Relaxed structures from a DFT study of one Re atom on free-standing monolayer h-BN with a 21.8° tilt boundary of pentagons and heptagons, with B-B bonds

They can include metastable forms and reference structures, such as a clean host or a free molecule. Learned potentials proposed many of the starting structures, and made any amorphous part.

A slab (B48N48Re, net moment 3 μB), relaxed in r2SCAN+rVV10:
97
Lattice="13.252 0 0 0 19.331 0 0 0 14" pbc="T T F"
N 3.386 9.681 5.911
N 10.013 9.681 5.904
Re 1.847 19.279 5.914
B 4.249 8.57 5.996
B 10.876 8.57 5.989
N 5.622 8.961 6.059
N 12.249 8.961 6.056
N 5.622 10.389 6.114
N 12.249 10.389 6.11
B 4.249 10.782 6.083
B 10.876 10.782 6.077
N 3.757 7.273 6.181
N 10.384 7.273 6.173
B 1.992 9.674 6.169
B 8.618 9.674 6.164
B 2.332 7.144 6.336
B 8.959 7.146 6.329
B 0.014 7.986 6.257
B 6.64 7.987 6.258
N 1.423 8.307 6.278
N 8.05 8.308 6.273
B 4.732 6.259 6.443
B 11.359 6.259 6.436
N 6.145 6.606 6.418
N 12.772 6.604 6.414
N 1.424 11.031 6.37
N 8.05 11.029 6.367
B 0.014 11.352 6.369
B 6.64 11.351 6.371
N 3.758 12.062 6.358
N 10.384 12.062 6.353
B 2.332 12.188 6.499
B 8.958 12.186 6.497
B 0.45 5.527 6.65
N 1.862 5.804 6.595
N 8.489 5.807 6.591
N 6.145 12.721 6.606
N 12.772 12.723 6.6
B 4.733 13.067 6.648
B 11.359 13.067 6.642
N 10.878 4.941 6.748
B 7.077 5.531 6.653
B 2.815 4.738 6.832
B 9.442 4.74 6.825
N 4.251 4.939 6.757
N 1.863 13.519 6.805
N 8.489 13.515 6.808
N 6.608 4.19 6.946
N 13.233 4.184 6.938
B 0.451 13.796 6.857
B 7.077 13.791 6.865
B 5.204 3.88 7.012
B 11.827 3.878 7.004
N 4.252 14.38 6.985
N 10.878 14.378 6.98
B 2.816 14.584 7.052
B 9.442 14.58 7.053
N 13.234 15.138 7.149
B 0.912 3.133 7.248
B 7.544 3.142 7.249
N 2.337 3.432 7.199
N 8.963 3.437 7.191
N 6.609 15.131 7.162
B 5.204 15.444 7.218
B 11.827 15.445 7.211
N 4.742 2.545 7.339
N 11.36 2.548 7.332
N 2.337 15.895 7.402
N 8.963 15.888 7.404
B 0.912 16.197 7.43
B 7.544 16.187 7.439
B 3.316 2.42 7.504
B 9.935 2.421 7.505
N 4.742 16.788 7.499
N 11.36 16.785 7.496
B 5.658 1.411 7.562
B 12.266 1.414 7.565
N 0.422 1.795 7.593
N 7.063 1.799 7.582
N 5.122 0.011 7.748
B 3.316 16.921 7.66
B 9.935 16.919 7.668
N 0.422 17.55 7.711
N 7.063 17.544 7.706
B 5.659 17.932 7.655
B 12.266 17.93 7.658
N 11.72 0.011 7.751
B 8.056 0.846 7.94
B 3.683 0.016 7.967
B 10.283 0.016 7.979
B 1.406 0.827 8.039
N 2.837 1.186 7.99
N 9.452 1.194 7.987
B 8.056 18.518 8.003
N 2.838 18.181 8.076
N 9.453 18.172 8.08
B 1.407 18.544 8.096
